Relaxed structures from a DFT study of cyclo[C(CH(CH3)2)CHCH2C(CH3)CHCH] adsorbed on Ru(0001)

They can include metastable forms and reference structures, such as a clean host or a free molecule. Learned potentials proposed many of the starting structures, and made any amorphous part.

A slab (C10H15Ru100), relaxed in rev-vdW-DF2 with the first 50 atoms held:
125
Lattice="13.5531 0 0 -6.7765 11.7373 0 0 0 25" pbc="T T F"
Ru 0 1.565 6
Ru 2.711 1.565 6
Ru 5.421 1.565 6
Ru 8.132 1.565 6
Ru 10.842 1.565 6
Ru -1.355 3.912 6
Ru 1.355 3.912 6
Ru 4.066 3.912 6
Ru 6.777 3.912 6
Ru 9.487 3.912 6
Ru -2.711 6.26 6
Ru 0 6.26 6
Ru 2.711 6.26 6
Ru 5.421 6.26 6
Ru 8.132 6.26 6
Ru -4.066 8.607 6
Ru -1.355 8.607 6
Ru 1.355 8.607 6
Ru 4.066 8.607 6
Ru 6.776 8.607 6
Ru -5.421 10.955 6
Ru -2.711 10.955 6
Ru 0 10.955 6
Ru 2.711 10.955 6
Ru 5.421 10.955 6
Ru 1.355 0.782 8.138
Ru 4.066 0.782 8.138
Ru 6.777 0.782 8.138
Ru 9.487 0.782 8.138
Ru 12.198 0.782 8.138
Ru 0 3.13 8.138
Ru 2.711 3.13 8.138
Ru 5.421 3.13 8.138
Ru 8.132 3.13 8.138
Ru 10.843 3.13 8.138
Ru -1.355 5.477 8.138
Ru 1.355 5.477 8.138
Ru 4.066 5.477 8.138
Ru 6.777 5.477 8.138
Ru 9.487 5.477 8.138
Ru -2.711 7.825 8.138
Ru 0 7.825 8.138
Ru 2.711 7.825 8.138
Ru 5.421 7.825 8.138
Ru 8.132 7.825 8.138
Ru -4.066 10.172 8.138
Ru -1.355 10.172 8.138
Ru 1.355 10.172 8.138
Ru 4.066 10.172 8.138
Ru 6.777 10.172 8.138
Ru -0.002 1.562 10.273
Ru 2.708 1.568 10.27
Ru 5.423 1.567 10.273
Ru 8.131 1.557 10.263
Ru 10.842 1.565 10.267
Ru -1.357 3.91 10.281
Ru 1.353 3.912 10.274
Ru 4.064 3.91 10.276
Ru 6.777 3.918 10.256
Ru 9.482 3.908 10.269
Ru -2.714 6.26 10.288
Ru -0.002 6.259 10.276
Ru 2.702 6.264 10.283
Ru 5.418 6.268 10.265
Ru 8.122 6.255 10.279
Ru -4.066 8.609 10.278
Ru -1.357 8.608 10.273
Ru 1.356 8.61 10.277
Ru 4.065 8.61 10.272
Ru 6.773 8.607 10.273
Ru -5.422 10.956 10.274
Ru -2.714 10.954 10.278
Ru -0.003 10.951 10.286
Ru 2.713 10.956 10.28
Ru 5.424 10.957 10.273
Ru 6.782 0.737 12.346
Ru 1.359 0.784 12.342
Ru 4.042 0.762 12.334
Ru 9.517 0.75 12.332
Ru 12.204 0.78 12.339
Ru 0.006 3.129 12.345
Ru 2.674 3.106 12.33
Ru 10.873 3.132 12.33
Ru -1.351 5.475 12.343
Ru 1.331 5.477 12.337
Ru 9.516 5.491 12.339
Ru -2.711 7.827 12.342
Ru 0 7.825 12.339
Ru 2.694 7.847 12.334
Ru 5.425 7.868 12.331
Ru 8.144 7.851 12.333
Ru -4.067 10.175 12.343
Ru -1.361 10.174 12.342
Ru 1.36 10.17 12.342
Ru 4.07 10.169 12.341
Ru 6.778 10.172 12.341
Ru 5.41 3.127 12.354
Ru 8.165 3.107 12.396
Ru 4.031 5.5 12.353
Ru 6.801 5.503 12.395
H 3.648 5.639 14.166
C 6.958 2.536 14.375
C 5.69 3.244 14.489
H 6.912 1.447 14.58
C 8.238 3.176 14.56
C 5.692 4.694 14.573
C 6.963 5.375 14.567
H 9.115 5.152 14.731
H 9.344 1.312 14.842
H 4.869 2.687 14.942
H 6.946 6.401 14.941
H 5.193 7.474 14.943
H 10.334 2.79 15.007
C 8.186 4.612 15.035
C 4.42 5.414 15.014
C 9.336 2.359 15.203
H 3.147 3.664 15.419
C 4.655 6.794 15.627
H 3.688 7.268 15.848
C 3.534 4.557 15.931
H 8.214 4.621 16.151
H 9.199 2.328 16.303
H 2.664 5.148 16.252
H 5.23 6.713 16.564
H 4.095 4.243 16.826

A slab (C10H15Ru100), relaxed in rev-vdW-DF2 with the first 50 atoms held:
125
Lattice="13.5531 0 0 -6.7765 11.7373 0 0 0 25" pbc="T T F"
Ru 0 1.565 6
Ru 2.711 1.565 6
Ru 5.421 1.565 6
Ru 8.132 1.565 6
Ru 10.842 1.565 6
Ru -1.355 3.912 6
Ru 1.355 3.912 6
Ru 4.066 3.912 6
Ru 6.777 3.912 6
Ru 9.487 3.912 6
Ru -2.711 6.26 6
Ru 0 6.26 6
Ru 2.711 6.26 6
Ru 5.421 6.26 6
Ru 8.132 6.26 6
Ru -4.066 8.607 6
Ru -1.355 8.607 6
Ru 1.355 8.607 6
Ru 4.066 8.607 6
Ru 6.776 8.607 6
Ru -5.421 10.955 6
Ru -2.711 10.955 6
Ru 0 10.955 6
Ru 2.711 10.955 6
Ru 5.421 10.955 6
Ru 1.355 0.782 8.138
Ru 4.066 0.782 8.138
Ru 6.777 0.782 8.138
Ru 9.487 0.782 8.138
Ru 12.198 0.782 8.138
Ru 0 3.13 8.138
Ru 2.711 3.13 8.138
Ru 5.421 3.13 8.138
Ru 8.132 3.13 8.138
Ru 10.843 3.13 8.138
Ru -1.355 5.477 8.138
Ru 1.355 5.477 8.138
Ru 4.066 5.477 8.138
Ru 6.777 5.477 8.138
Ru 9.487 5.477 8.138
Ru -2.711 7.825 8.138
Ru 0 7.825 8.138
Ru 2.711 7.825 8.138
Ru 5.421 7.825 8.138
Ru 8.132 7.825 8.138
Ru -4.066 10.172 8.138
Ru -1.355 10.172 8.138
Ru 1.355 10.172 8.138
Ru 4.066 10.172 8.138
Ru 6.777 10.172 8.138
Ru 0.007 1.57 10.262
Ru 2.715 1.566 10.286
Ru 5.42 1.564 10.273
Ru 8.132 1.563 10.286
Ru 10.847 1.565 10.271
Ru -1.357 3.914 10.268
Ru 1.351 3.915 10.28
Ru 4.063 3.914 10.278
Ru 6.778 3.913 10.277
Ru 9.489 3.913 10.281
Ru -2.708 6.261 10.273
Ru -0.005 6.262 10.274
Ru 2.708 6.261 10.272
Ru 5.422 6.253 10.283
Ru 8.133 6.259 10.273
Ru -4.067 8.605 10.27
Ru -1.356 8.606 10.274
Ru 1.355 8.606 10.272
Ru 4.06 8.601 10.265
Ru 6.777 8.609 10.275
Ru -5.425 10.957 10.274
Ru -2.708 10.954 10.279
Ru -0.004 10.955 10.277
Ru 2.717 10.95 10.278
Ru 5.416 10.956 10.256
Ru 1.391 0.809 12.346
Ru 4.068 0.777 12.342
Ru 6.776 0.78 12.342
Ru 9.458 0.799 12.337
Ru 2.71 3.135 12.341
Ru 5.422 3.129 12.34
Ru 8.132 3.134 12.342
Ru 0.011 3.17 12.332
Ru 10.823 3.153 12.332
Ru -1.357 5.484 12.34
Ru 1.359 5.481 12.341
Ru 4.053 5.457 12.335
Ru 6.791 5.454 12.336
Ru 9.486 5.48 12.343
Ru -2.714 7.826 12.343
Ru 0.002 7.825 12.343
Ru 2.669 7.807 12.329
Ru 8.175 7.805 12.329
Ru -4.032 10.163 12.333
Ru -1.356 10.167 12.345
Ru 1.327 10.172 12.333
Ru 12.198 0.819 12.397
Ru 5.419 7.785 12.36
Ru 4.033 10.177 12.38
Ru 6.79 10.165 12.357
H 5.422 7.331 14.146
C 13.316 0.071 14.375
C 4.121 10.319 14.545
C 6.601 10.358 14.497
H 0.716 0.601 14.579
C 12.1 0.824 14.564
C 5.374 9.593 14.566
H 9.961 0.528 14.759
H -0.444 2.738 14.861
H 3.259 9.764 14.923
H 7.512 9.95 14.937
C 10.911 0.017 15.041
H 11.331 2.81 15.013
C 5.428 8.132 15.005
H 7.615 7.902 15.103
C 12.219 2.184 15.214
H 3.271 7.755 15.216
C 6.722 7.753 15.733
C 4.2 7.679 15.802
H 6.694 6.685 15.995
H 4.316 6.622 16.083
H 10.908 0.016 16.158
H 12.307 2.078 16.313
H 4.092 8.277 16.721
H 6.835 8.339 16.658

A slab (C10H15Ru100), relaxed in rev-vdW-DF2 with the first 50 atoms held:
125
Lattice="13.5531 0 0 -6.7765 11.7373 0 0 0 25" pbc="T T F"
Ru 0 1.565 6
Ru 2.711 1.565 6
Ru 5.421 1.565 6
Ru 8.132 1.565 6
Ru 10.842 1.565 6
Ru -1.355 3.912 6
Ru 1.355 3.912 6
Ru 4.066 3.912 6
Ru 6.777 3.912 6
Ru 9.487 3.912 6
Ru -2.711 6.26 6
Ru 0 6.26 6
Ru 2.711 6.26 6
Ru 5.421 6.26 6
Ru 8.132 6.26 6
Ru -4.066 8.607 6
Ru -1.355 8.607 6
Ru 1.355 8.607 6
Ru 4.066 8.607 6
Ru 6.776 8.607 6
Ru -5.421 10.955 6
Ru -2.711 10.955 6
Ru 0 10.955 6
Ru 2.711 10.955 6
Ru 5.421 10.955 6
Ru 1.355 0.782 8.138
Ru 4.066 0.782 8.138
Ru 6.777 0.782 8.138
Ru 9.487 0.782 8.138
Ru 12.198 0.782 8.138
Ru 0 3.13 8.138
Ru 2.711 3.13 8.138
Ru 5.421 3.13 8.138
Ru 8.132 3.13 8.138
Ru 10.843 3.13 8.138
Ru -1.355 5.477 8.138
Ru 1.355 5.477 8.138
Ru 4.066 5.477 8.138
Ru 6.777 5.477 8.138
Ru 9.487 5.477 8.138
Ru -2.711 7.825 8.138
Ru 0 7.825 8.138
Ru 2.711 7.825 8.138
Ru 5.421 7.825 8.138
Ru 8.132 7.825 8.138
Ru -4.066 10.172 8.138
Ru -1.355 10.172 8.138
Ru 1.355 10.172 8.138
Ru 4.066 10.172 8.138
Ru 6.777 10.172 8.138
Ru -0.005 1.567 10.271
Ru 2.712 1.557 10.274
Ru 5.425 1.562 10.276
Ru 8.133 1.569 10.271
Ru 10.839 1.569 10.273
Ru -1.357 3.914 10.272
Ru 1.354 3.906 10.258
Ru 4.058 3.907 10.275
Ru 6.773 3.914 10.271
Ru 9.486 3.913 10.274
Ru -2.713 6.261 10.278
Ru 0.01 6.254 10.284
Ru 2.706 6.255 10.266
Ru 5.413 6.26 10.285
Ru 8.13 6.259 10.281
Ru -4.068 8.607 10.274
Ru -1.355 8.606 10.286
Ru 1.357 8.606 10.268
Ru 4.072 8.613 10.261
Ru 6.781 8.608 10.283
Ru -5.424 10.954 10.277
Ru -2.711 10.954 10.273
Ru -0.001 10.958 10.282
Ru 2.708 10.959 10.266
Ru 5.419 10.96 10.277
Ru 1.349 0.77 12.328
Ru 4.072 0.771 12.333
Ru 6.779 0.789 12.341
Ru 9.484 0.796 12.336
Ru 12.203 0.794 12.338
Ru -0.026 3.129 12.326
Ru 2.708 3.096 12.323
Ru 5.444 3.112 12.337
Ru 8.13 3.134 12.341
Ru 10.843 3.131 12.342
Ru -1.379 5.475 12.338
Ru 6.811 5.469 12.337
Ru 9.489 5.476 12.346
Ru -2.714 7.823 12.342
Ru -0.028 7.842 12.338
Ru 8.134 7.821 12.342
Ru -4.067 10.174 12.339
Ru -1.357 10.176 12.342
Ru 1.332 10.199 12.328
Ru 4.078 10.229 12.327
Ru 6.778 10.179 12.34
Ru 1.346 5.48 12.41
Ru 4.068 5.452 12.405
Ru 2.718 7.878 12.389
Ru 5.446 7.859 12.352
C 3.906 7.302 14.325
C 4.048 5.87 14.548
H 4.836 7.896 14.496
C 2.653 7.993 14.542
H 2.2 2.111 14.583
C 1.574 5.687 14.563
C 2.887 5.056 14.731
H 4.741 2.839 14.755
H 0.537 7.594 14.775
H 3.578 9.958 14.791
H 0.759 5.096 14.997
H 5.002 5.538 14.959
C 1.514 7.132 15.046
H 1.797 9.955 14.951
C 2.713 9.37 15.159
H 0.935 3.126 15.322
C 1.955 2.741 15.463
C 3.008 3.834 15.644
C 4.4 3.207 15.745
H 5.161 3.896 16.134
H 1.533 7.142 16.164
H 1.949 2.07 16.336
H 2.812 9.295 16.26
H 4.37 2.334 16.413
H 2.8 4.304 16.633

A slab (C10H15Ru100), relaxed in rev-vdW-DF2 with the first 50 atoms held:
125
Lattice="13.5531 0 0 -6.7765 11.7373 0 0 0 25" pbc="T T F"
Ru 0 1.565 6
Ru 2.711 1.565 6
Ru 5.421 1.565 6
Ru 8.132 1.565 6
Ru 10.842 1.565 6
Ru -1.355 3.912 6
Ru 1.355 3.912 6
Ru 4.066 3.912 6
Ru 6.777 3.912 6
Ru 9.487 3.912 6
Ru -2.711 6.26 6
Ru 0 6.26 6
Ru 2.711 6.26 6
Ru 5.421 6.26 6
Ru 8.132 6.26 6
Ru -4.066 8.607 6
Ru -1.355 8.607 6
Ru 1.355 8.607 6
Ru 4.066 8.607 6
Ru 6.776 8.607 6
Ru -5.421 10.955 6
Ru -2.711 10.955 6
Ru 0 10.955 6
Ru 2.711 10.955 6
Ru 5.421 10.955 6
Ru 1.355 0.782 8.138
Ru 4.066 0.782 8.138
Ru 6.777 0.782 8.138
Ru 9.487 0.782 8.138
Ru 12.198 0.782 8.138
Ru 0 3.13 8.138
Ru 2.711 3.13 8.138
Ru 5.421 3.13 8.138
Ru 8.132 3.13 8.138
Ru 10.843 3.13 8.138
Ru -1.355 5.477 8.138
Ru 1.355 5.477 8.138
Ru 4.066 5.477 8.138
Ru 6.777 5.477 8.138
Ru 9.487 5.477 8.138
Ru -2.711 7.825 8.138
Ru 0 7.825 8.138
Ru 2.711 7.825 8.138
Ru 5.421 7.825 8.138
Ru 8.132 7.825 8.138
Ru -4.066 10.172 8.138
Ru -1.355 10.172 8.138
Ru 1.355 10.172 8.138
Ru 4.066 10.172 8.138
Ru 6.777 10.172 8.138
Ru 2.708 6.261 10.244
Ru -0.003 1.563 10.271
Ru 2.71 1.562 10.275
Ru 5.426 1.561 10.277
Ru 8.136 1.567 10.279
Ru 10.845 1.567 10.27
Ru -1.358 3.912 10.273
Ru 1.358 3.913 10.274
Ru 4.07 3.912 10.271
Ru 6.778 3.912 10.283
Ru 9.49 3.911 10.274
Ru -2.709 6.256 10.278
Ru -0.005 6.258 10.277
Ru 5.412 6.268 10.281
Ru 8.131 6.259 10.282
Ru -4.061 8.603 10.28
Ru -1.356 8.607 10.277
Ru 1.358 8.606 10.271
Ru 4.063 8.605 10.257
Ru 6.776 8.606 10.284
Ru -5.417 10.955 10.278
Ru -2.709 10.954 10.271
Ru 0.002 10.954 10.278
Ru 2.706 10.96 10.278
Ru 5.428 10.963 10.269
Ru 1.357 0.788 12.338
Ru 4.069 0.769 12.333
Ru 6.788 0.772 12.345
Ru 9.484 0.795 12.338
Ru 12.204 0.805 12.331
Ru 0.007 3.128 12.338
Ru 2.695 3.092 12.325
Ru 5.437 3.089 12.328
Ru 8.145 3.12 12.342
Ru 10.845 3.128 12.345
Ru -1.35 5.472 12.343
Ru 1.322 5.467 12.334
Ru 6.8 5.461 12.345
Ru 9.5 5.476 12.344
Ru -2.699 7.821 12.346
Ru -0.015 7.828 12.333
Ru 8.175 7.834 12.333
Ru -4.055 10.169 12.338
Ru -1.35 10.17 12.341
Ru 1.333 10.185 12.331
Ru 4.062 10.209 12.338
Ru 6.815 10.199 12.332
Ru 4.075 5.419 12.415
Ru 2.726 7.808 12.363
Ru 5.462 7.837 12.428
H 4.054 10.41 14.27
C 3.197 6.111 14.447
H 6.552 5.457 14.497
C 3.206 7.567 14.478
C 4.376 5.302 14.575
C 5.7 7.468 14.587
C 4.5 8.246 14.578
H 6.64 10.079 14.612
H 2.232 5.633 14.685
H 5.057 3.259 14.919
H 3.282 3.446 14.929
C 5.662 6.004 14.941
H 6.604 7.971 14.941
H 2.347 8.032 14.967
C 4.504 9.697 15.053
C 4.231 3.937 15.208
C 5.878 10.254 15.403
H 5.821 11.342 15.552
H 5.853 5.883 16.035
H 2.491 9.792 15.951
C 3.543 9.919 16.237
H 4.257 4.024 16.313
H 6.266 9.793 16.326
H 3.66 10.944 16.616
H 3.777 9.216 17.052
